Relaxed structures from a DFT study of an N vacancy near the interface of pseudomorphic Al0.25Ga0.75N on GaN(0001)

They can include metastable forms and reference structures, such as a clean host or a free molecule. Learned potentials proposed many of the starting structures, and made any amorphous part.

A periodic cell (Al40Ga280N319, charge +1), relaxed in HSE06:
639
Lattice="12.7344 11.0283 0 -12.7344 11.0283 0 0 0 25.7721" pbc="T T T"
N -0.001 1.841 0.715
N -4.778 4.594 0.714
N -1.591 4.594 0.715
N 1.588 4.594 0.715
N 4.776 4.594 0.713
N -6.368 7.352 0.668
N -3.184 7.354 0.714
N -0.001 7.352 0.67
N 3.182 7.354 0.714
N 6.365 7.352 0.668
N -11.142 10.109 0.713
N -7.962 10.109 0.713
N -4.775 10.108 0.712
N -1.595 10.108 0.712
N 1.592 10.108 0.712
N 4.772 10.108 0.712
N 7.96 10.109 0.713
N 11.14 10.109 0.713
N -9.552 12.867 0.67
N -6.369 12.869 0.713
N -3.185 12.866 0.667
N -0.001 12.869 0.712
N 3.183 12.866 0.667
N 6.366 12.869 0.713
N 9.55 12.867 0.67
N -4.779 15.622 0.712
N -1.591 15.623 0.711
N 1.589 15.623 0.711
N 4.777 15.622 0.712
N -3.185 18.383 0.712
N -0.001 18.381 0.668
N 3.183 18.383 0.712
Ga -3.185 3.671 1.338
Ga 3.183 3.671 1.337
Ga -4.781 6.436 1.336
Ga -1.588 6.436 1.337
Ga 1.586 6.436 1.337
Ga 4.779 6.436 1.336
Ga -9.552 9.19 1.349
Ga -6.368 9.185 1.335
Ga -3.185 9.19 1.349
Ga -0.001 9.185 1.336
Ga 3.182 9.19 1.349
Ga 6.366 9.185 1.335
Ga 9.55 9.19 1.349
Ga -11.139 11.95 1.338
Ga -7.965 11.95 1.336
Ga -4.772 11.95 1.335
Ga -1.598 11.95 1.335
Ga 1.595 11.95 1.335
Ga 4.769 11.95 1.335
Ga 7.962 11.95 1.336
Ga 11.136 11.95 1.338
Ga -6.368 14.705 1.349
Ga -3.185 14.699 1.335
Ga -0.001 14.705 1.347
Ga 3.182 14.699 1.335
Ga 6.366 14.704 1.349
Ga -4.781 17.464 1.335
Ga -1.588 17.464 1.335
Ga 1.586 17.464 1.335
Ga 4.779 17.464 1.335
Ga -0.001 20.213 1.336
Ga -0.001 3.676 1.351
N -3.184 3.674 3.297
N -0.001 3.676 3.306
N 3.182 3.674 3.297
N -4.778 6.434 3.295
N -1.591 6.434 3.297
N 1.588 6.434 3.297
N 4.776 6.434 3.295
N -9.552 9.191 3.303
N -6.368 9.188 3.294
N -3.185 9.19 3.302
N -0.001 9.188 3.295
N 3.182 9.19 3.302
N 6.366 9.188 3.294
N 9.55 9.191 3.303
N -11.142 11.949 3.297
N -7.962 11.949 3.295
N -4.775 11.948 3.293
N -1.595 11.948 3.293
N 1.592 11.948 3.293
N 4.772 11.948 3.293
N 7.96 11.949 3.295
N 11.14 11.949 3.297
N -6.369 14.705 3.302
N -3.185 14.702 3.293
N -0.001 14.705 3.301
N 3.182 14.702 3.293
N 6.366 14.705 3.302
N -4.779 17.463 3.294
N -1.591 17.463 3.293
N 1.589 17.463 3.293
N 4.776 17.463 3.294
N -0.001 20.217 3.295
Ga -0.001 1.837 3.931
Ga -4.776 4.596 3.93
Ga -1.594 4.596 3.931
Ga 1.592 4.596 3.931
Ga 4.774 4.596 3.93
Ga -6.369 7.352 3.932
Ga -3.185 7.352 3.93
Ga -0.001 7.353 3.934
Ga 3.183 7.352 3.93
Ga 6.366 7.352 3.932
Ga -11.145 10.109 3.93
Ga -7.959 10.11 3.929
Ga -4.778 10.11 3.929
Ga -1.592 10.111 3.929
Ga 1.59 10.111 3.929
Ga 4.775 10.11 3.929
Ga 7.957 10.11 3.929
Ga 11.142 10.109 3.93
Ga -9.552 12.866 3.934
Ga -6.368 12.865 3.929
Ga -3.185 12.867 3.932
Ga -0.001 12.866 3.928
Ga 3.182 12.867 3.932
Ga 6.365 12.865 3.929
Ga 9.549 12.866 3.934
Ga -4.775 15.624 3.929
Ga -1.594 15.624 3.928
Ga 1.591 15.624 3.928
Ga 4.773 15.624 3.929
Ga -3.185 18.379 3.929
Ga -0.001 18.38 3.932
Ga 3.182 18.379 3.929
N -0.001 1.838 5.893
N -4.776 4.595 5.89
N -1.593 4.595 5.893
N 1.591 4.595 5.893
N 4.773 4.595 5.89
N -6.368 7.352 5.889
N -3.184 7.351 5.89
N -0.001 7.352 5.894
N 3.182 7.352 5.89
N 6.366 7.352 5.889
N -11.144 10.11 5.89
N -7.96 10.109 5.888
N -4.777 10.109 5.888
N -1.593 10.11 5.888
N 1.59 10.11 5.888
N 4.774 10.109 5.888
N 7.957 10.11 5.888
N 11.142 10.11 5.89
N -9.552 12.867 5.894
N -6.368 12.866 5.888
N -3.185 12.867 5.888
N -0.001 12.866 5.887
N 3.182 12.867 5.888
N 6.366 12.866 5.888
N 9.55 12.867 5.894
N -4.776 15.624 5.887
N -1.593 15.624 5.887
N 1.591 15.624 5.887
N 4.774 15.624 5.887
N -3.185 18.38 5.887
N -0.001 18.381 5.889
N 3.182 18.38 5.888
Ga -3.186 3.677 6.523
Ga -0.001 3.676 6.52
Ga 3.183 3.677 6.523
Ga -4.777 6.434 6.522
Ga -1.594 6.434 6.523
Ga 1.591 6.434 6.523
Ga 4.775 6.434 6.522
Ga -9.551 9.189 6.521
Ga -6.368 9.191 6.521
Ga -3.185 9.191 6.521
Ga -0.001 9.193 6.521
Ga 3.182 9.191 6.521
Ga 6.365 9.191 6.521
Ga 9.549 9.189 6.521
Ga -11.144 11.946 6.523
Ga -7.958 11.946 6.521
Ga -4.776 11.947 6.521
Ga -1.592 11.948 6.521
Ga 1.59 11.948 6.521
Ga 4.774 11.947 6.521
Ga 7.956 11.946 6.521
Ga 11.141 11.946 6.523
Ga -6.367 14.704 6.521
Ga -3.184 14.705 6.521
Ga -0.001 14.705 6.521
Ga 3.182 14.705 6.521
Ga 6.365 14.704 6.521
Ga -4.776 17.461 6.521
Ga -1.593 17.461 6.521
Ga 1.591 17.461 6.521
Ga 4.773 17.461 6.521
Ga -0.001 20.218 6.522
N -3.183 3.677 8.487
N -0.001 3.676 8.491
N 3.181 3.677 8.487
N -4.776 6.433 8.481
N -1.593 6.431 8.487
N 1.59 6.431 8.486
N 4.774 6.433 8.481
N -9.552 9.191 8.482
N -6.368 9.191 8.479
N -3.184 9.19 8.482
N -0.001 9.191 8.48
N 3.182 9.19 8.482
N 6.365 9.191 8.479
N 9.549 9.191 8.482
N -11.145 11.948 8.487
N -7.959 11.947 8.48
N -4.776 11.947 8.479
N -1.593 11.948 8.479
N 1.59 11.948 8.479
N 4.774 11.947 8.479
N 7.957 11.947 8.48
N 11.143 11.948 8.487
N -6.369 14.704 8.482
N -3.185 14.705 8.479
N -0.001 14.705 8.481
N 3.182 14.705 8.479
N 6.366 14.704 8.482
N -4.776 17.461 8.479
N -1.593 17.462 8.479
N 1.591 17.462 8.479
N 4.774 17.462 8.479
N -0.001 20.219 8.481
Ga -0.001 1.836 9.108
Ga -4.779 4.597 9.113
Ga -1.595 4.596 9.108
Ga 1.593 4.596 9.108
Ga 4.777 4.597 9.113
Ga -6.37 7.353 9.111
Ga -3.187 7.353 9.113
Ga -0.001 7.357 9.109
Ga 3.185 7.353 9.113
Ga 6.367 7.353 9.111
Ga -11.144 10.106 9.113
Ga -7.958 10.109 9.113
Ga -4.778 10.111 9.113
Ga -1.592 10.112 9.113
Ga 1.59 10.112 9.113
Ga 4.775 10.111 9.113
Ga 7.955 10.109 9.113
Ga 11.142 10.106 9.113
Ga -9.548 12.864 9.109
Ga -6.366 12.865 9.113
Ga -3.184 12.867 9.111
Ga -0.001 12.866 9.114
Ga 3.182 12.867 9.111
Ga 6.364 12.865 9.113
Ga 9.546 12.864 9.109
Ga -4.774 15.624 9.114
Ga -1.594 15.624 9.114
Ga 1.591 15.624 9.114
Ga 4.772 15.624 9.114
Ga -3.185 18.378 9.114
Ga -0.001 18.378 9.111
Ga 3.182 18.378 9.114
N -0.001 1.842 11.094
N -4.772 4.596 11.074
N -1.589 4.593 11.094
N 1.587 4.593 11.094
N 4.769 4.596 11.074
N -3.183 7.347 11.074
N 3.181 7.347 11.074
N -6.368 7.352 11.067
N -0.001 7.354 11.068
N 6.365 7.352 11.067
N -11.147 10.113 11.074
N -7.958 10.11 11.072
N -4.778 10.11 11.072
N -1.591 10.111 11.072
N 1.588 10.111 11.072
N 4.776 10.11 11.072
N 7.955 10.11 11.072
N 11.145 10.113 11.074
N -9.551 12.866 11.068
N -6.368 12.864 11.072
N -3.185 12.867 11.067
N -0.001 12.864 11.072
N 3.182 12.867 11.067
N 6.365 12.864 11.072
N 9.548 12.866 11.068
N -4.775 15.625 11.073
N -1.596 15.625 11.072
N 1.593 15.625 11.072
N 4.773 15.625 11.073
N -3.185 18.379 11.072
N -0.001 18.381 11.067
N 3.182 18.379 11.073
Ga -3.194 3.668 11.703
Ga -0.001 3.676 11.665
Ga 3.191 3.668 11.704
Ga -4.781 6.435 11.707
Ga -1.59 6.445 11.704
Ga 1.588 6.445 11.704
Ga 4.778 6.435 11.707
Ga -9.55 9.189 11.696
Ga -6.368 9.188 11.709
Ga -3.184 9.193 11.696
Ga -0.001 9.195 11.708
Ga 3.182 9.193 11.696
Ga 6.365 9.188 11.709
Ga 9.548 9.189 11.696
Ga -11.132 11.944 11.704
Ga -7.956 11.946 11.708
Ga -4.773 11.948 11.709
Ga 4.77 11.948 11.709
Ga 7.954 11.946 11.708
Ga 11.13 11.944 11.704
Ga -1.595 11.951 11.709
Ga 1.592 11.951 11.709
Ga -6.366 14.704 11.696
Ga -3.184 14.702 11.709
Ga -0.001 14.705 11.698
Ga 3.182 14.702 11.709
Ga 6.363 14.704 11.696
Ga -4.778 17.463 11.709
Ga -1.591 17.462 11.709
Ga 1.589 17.462 11.709
Ga 4.775 17.463 11.709
Ga -0.001 20.214 11.707
N -9.554 9.197 13.646
N -3.181 9.184 13.646
N 3.178 9.184 13.646
N 9.552 9.197 13.646
N -6.375 14.704 13.646
N -0.001 14.705 13.646
N 6.373 14.704 13.646
N -3.166 3.639 13.667
N 3.163 3.639 13.667
N -4.804 6.449 13.67
N -1.551 6.435 13.667
N 1.549 6.435 13.667
N 4.801 6.449 13.67
N -6.368 9.156 13.67
N -0.001 9.151 13.669
N 6.365 9.156 13.67
N -11.121 11.983 13.667
N -7.994 11.967 13.669
N -4.747 11.963 13.67
N -1.623 11.964 13.67
N 1.621 11.963 13.67
N 4.744 11.963 13.67
N 7.991 11.967 13.669
N 11.119 11.983 13.667
N -3.187 14.67 13.67
N 3.184 14.67 13.67
N -4.807 17.48 13.67
N -1.563 17.481 13.67
N 1.561 17.481 13.67
N 4.805 17.48 13.67
N -0.001 20.188 13.67
Ga -0.001 1.82 14.292
Ga -4.783 4.599 14.29
Ga -1.609 4.604 14.292
Ga 1.607 4.604 14.292
Ga 4.781 4.599 14.29
Al -6.37 7.353 14.274
Ga -3.191 7.355 14.29
Al -0.001 7.357 14.278
Ga 3.189 7.355 14.29
Al 6.368 7.353 14.274
Ga -11.144 10.102 14.29
Ga -7.96 10.108 14.288
Ga -4.774 10.108 14.287
Ga -1.594 10.11 14.288
Ga 1.591 10.11 14.288
Ga 4.771 10.107 14.288
Ga 7.957 10.108 14.288
Ga 11.142 10.102 14.29
Al -9.548 12.864 14.278
Ga -6.366 12.867 14.288
Al -3.184 12.867 14.274
Ga -0.001 12.869 14.287
Al 3.182 12.867 14.273
Ga 6.364 12.867 14.288
Al 9.545 12.864 14.278
Ga -4.778 15.623 14.287
Ga -1.592 15.623 14.287
Ga 1.589 15.623 14.287
Ga 4.776 15.623 14.287
Ga -3.184 18.383 14.287
Al -0.001 18.379 14.274
Ga 3.182 18.383 14.287
N -0.001 1.885 16.226
N -4.802 4.577 16.241
N -1.553 4.572 16.226
N 1.55 4.572 16.226
N 4.8 4.577 16.241
N -6.366 7.351 16.167
N -3.182 7.384 16.241
N -0.001 7.352 16.166
N 3.179 7.384 16.241
N 6.364 7.351 16.167
N -11.115 10.097 16.241
N -7.99 10.092 16.242
N -4.745 10.09 16.242
N -1.623 10.091 16.243
N 1.621 10.091 16.243
N 4.743 10.09 16.242
N 7.988 10.092 16.242
N 11.112 10.096 16.241
N -9.552 12.866 16.166
N -6.369 12.901 16.242
N -3.185 12.866 16.168
N -0.001 12.902 16.243
N 3.183 12.866 16.168
N 6.366 12.901 16.242
N 9.549 12.866 16.166
N -4.809 15.606 16.242
N -1.563 15.607 16.243
N 1.561 15.607 16.243
N 4.806 15.606 16.242
N -3.185 18.418 16.242
N -0.001 18.383 16.167
N 3.183 18.418 16.242
Ga -3.19 3.662 16.85
Ga 3.188 3.662 16.85
Al -9.55 9.19 16.844
Ga -6.367 9.181 16.849
Al -3.184 9.192 16.845
Al 3.181 9.192 16.845
Ga 6.365 9.181 16.849
Al 9.548 9.19 16.844
Ga -11.129 11.95 16.85
Ga 11.126 11.95 16.85
Ga -4.767 11.951 16.848
Ga -1.6 11.953 16.848
Ga 1.598 11.953 16.848
Ga 4.765 11.951 16.848
Al -6.367 14.704 16.844
Ga -3.185 14.696 16.848
Al -0.001 14.705 16.843
Ga 3.182 14.696 16.848
Al 6.365 14.704 16.844
Ga -4.783 17.466 16.848
Ga -1.586 17.466 16.848
Ga 1.584 17.466 16.848
Ga 4.781 17.466 16.848
Al -0.001 3.676 16.85
Ga -4.785 6.438 16.851
Ga -1.583 6.445 16.85
Ga 1.581 6.445 16.85
Ga 4.783 6.438 16.851
Ga -0.001 9.187 16.85
Ga -7.962 11.949 16.85
Ga 7.96 11.949 16.85
Ga -0.001 20.209 16.851
N -0.001 3.676 18.732
N -9.553 9.192 18.734
N -3.184 9.188 18.734
N 3.182 9.188 18.734
N 9.55 9.192 18.734
N -6.37 14.705 18.734
N -0.001 14.705 18.735
N 6.368 14.705 18.734
N -3.181 3.64 18.799
N 3.179 3.64 18.799
N -1.56 6.448 18.799
N 1.557 6.448 18.799
N -4.808 6.452 18.803
N 4.806 6.452 18.803
N -6.369 9.153 18.804
N -0.001 9.151 18.803
N 6.366 9.153 18.804
N -11.114 11.969 18.799
N -7.994 11.967 18.803
N -4.745 11.966 18.804
N -1.626 11.965 18.804
N 1.623 11.965 18.804
N 4.742 11.966 18.803
N 7.992 11.967 18.803
N 11.112 11.969 18.799
N -3.186 14.667 18.803
N 3.183 14.667 18.803
N -4.809 17.481 18.803
N -1.561 17.481 18.803
N 1.558 17.481 18.803
N 4.807 17.481 18.803
N -0.001 20.183 18.803
Ga -0.001 1.846 19.415
Ga -4.784 4.592 19.411
Ga -1.586 4.591 19.415
Ga 1.584 4.591 19.415
Ga 4.782 4.592 19.411
Al -6.369 7.353 19.409
Ga -3.186 7.36 19.411
Al -0.001 7.352 19.41
Ga 3.183 7.36 19.411
Al 6.367 7.353 19.409
Ga -11.137 10.105 19.411
Ga -7.967 10.105 19.411
Ga -4.77 10.105 19.411
Ga -1.6 10.106 19.411
Ga 1.598 10.106 19.411
Ga 4.767 10.105 19.411
Ga 7.965 10.105 19.411
Ga 11.135 10.105 19.411
Al -9.552 12.867 19.41
Ga -6.368 12.874 19.411
Al -3.185 12.867 19.409
Ga -0.001 12.875 19.41
Al 3.182 12.867 19.409
Ga 6.365 12.874 19.411
Al 9.55 12.867 19.41
Ga -4.783 15.62 19.41
Ga -1.586 15.62 19.41
Ga 1.584 15.62 19.41
Ga 4.781 15.62 19.41
Ga -3.184 18.388 19.41
Al -0.001 18.38 19.409
Ga 3.182 18.388 19.41
N -6.367 7.352 21.297
N -0.001 7.351 21.296
N 6.365 7.352 21.297
N -9.553 12.867 21.296
N -3.185 12.866 21.297
N 3.183 12.866 21.297
N 9.551 12.867 21.296
N -0.001 18.382 21.297
N -0.001 1.876 21.367
N -4.807 4.576 21.366
N -1.56 4.576 21.367
N 1.558 4.576 21.367
N 4.805 4.576 21.366
N -3.184 7.388 21.366
N 3.181 7.389 21.366
N -11.112 10.093 21.366
N -7.992 10.091 21.367
N -4.744 10.09 21.367
N -1.625 10.09 21.367
N 1.623 10.09 21.367
N 4.742 10.09 21.367
N 7.99 10.091 21.367
N 11.109 10.092 21.366
N -6.369 12.904 21.367
N -0.001 12.904 21.366
N 6.367 12.904 21.367
N -4.81 15.605 21.366
N -1.561 15.605 21.366
N 1.559 15.605 21.366
N 4.807 15.605 21.366
N -3.185 18.419 21.366
N 3.183 18.419 21.366
Ga -3.185 3.667 21.975
Al -0.001 3.676 21.977
Ga 3.183 3.667 21.975
Ga -4.784 6.438 21.973
Ga -1.585 6.438 21.975
Ga 1.583 6.438 21.975
Ga 4.782 6.438 21.973
Al -9.552 9.191 21.973
Ga -6.368 9.182 21.973
Al -3.185 9.19 21.973
Ga -0.001 9.181 21.973
Al 3.182 9.19 21.973
Ga 6.366 9.182 21.973
Al 9.549 9.191 21.973
Ga -11.136 11.952 21.974
Ga -7.968 11.952 21.973
Ga -4.769 11.952 21.972
Ga -1.6 11.952 21.972
Ga 1.598 11.952 21.972
Ga 4.766 11.952 21.972
Ga 7.965 11.952 21.973
Ga 11.133 11.952 21.975
Al -6.368 14.704 21.973
Ga -3.185 14.696 21.972
Al -0.001 14.705 21.972
Ga 3.182 14.696 21.971
Al 6.366 14.704 21.973
Ga -4.784 17.466 21.972
Ga -1.585 17.466 21.972
Ga 1.583 17.466 21.972
Ga 4.782 17.466 21.972
Ga -0.001 20.21 21.973
N -3.184 3.637 23.929
N 3.182 3.637 23.929
N -0.001 3.676 23.868
N -4.81 6.453 23.928
N -1.558 6.453 23.929
N 1.556 6.453 23.929
N 4.808 6.453 23.928
N -0.001 9.15 23.928
N -9.552 9.191 23.866
N -6.369 9.151 23.928
N -3.185 9.19 23.866
N 3.182 9.19 23.866
N 6.366 9.151 23.928
N 9.55 9.191 23.866
N -11.11 11.968 23.929
N -7.995 11.968 23.928
N -4.743 11.967 23.928
N -1.627 11.967 23.928
N 1.625 11.967 23.928
N 4.74 11.967 23.928
N 7.993 11.968 23.928
N 11.107 11.968 23.929
N -6.369 14.705 23.866
N -3.185 14.665 23.928
N -0.001 14.705 23.865
N 3.183 14.665 23.928
N 6.367 14.705 23.866
N -4.811 17.482 23.928
N -1.559 17.482 23.928
N 1.556 17.482 23.928
N 4.809 17.482 23.928
N -0.001 20.18 23.928
Ga -0.001 1.843 24.534
Ga -4.781 4.593 24.532
Ga -1.589 4.593 24.534
Ga 1.586 4.593 24.534
Ga 4.779 4.593 24.532
Al -6.368 7.352 24.541
Ga -3.185 7.357 24.532
Al -0.001 7.352 24.542
Ga 3.183 7.358 24.532
Al 6.366 7.352 24.541
Ga -11.139 10.107 24.532
Ga -7.965 10.107 24.532
Ga -4.772 10.107 24.531
Ga -1.597 10.107 24.531
Ga 1.595 10.107 24.531
Ga 4.77 10.107 24.531
Ga 7.962 10.107 24.531
Ga 11.137 10.107 24.532
Al -9.552 12.866 24.542
Ga -6.368 12.872 24.531
Al -3.185 12.866 24.54
Ga -0.001 12.872 24.53
Al 3.183 12.866 24.54
Ga 6.366 12.872 24.531
Al 9.55 12.867 24.542
Ga -4.781 15.621 24.531
Ga -1.589 15.621 24.53
Ga 1.586 15.621 24.53
Ga 4.779 15.621 24.531
Ga -3.185 18.386 24.531
Al -0.001 18.381 24.54
Ga 3.182 18.386 24.531
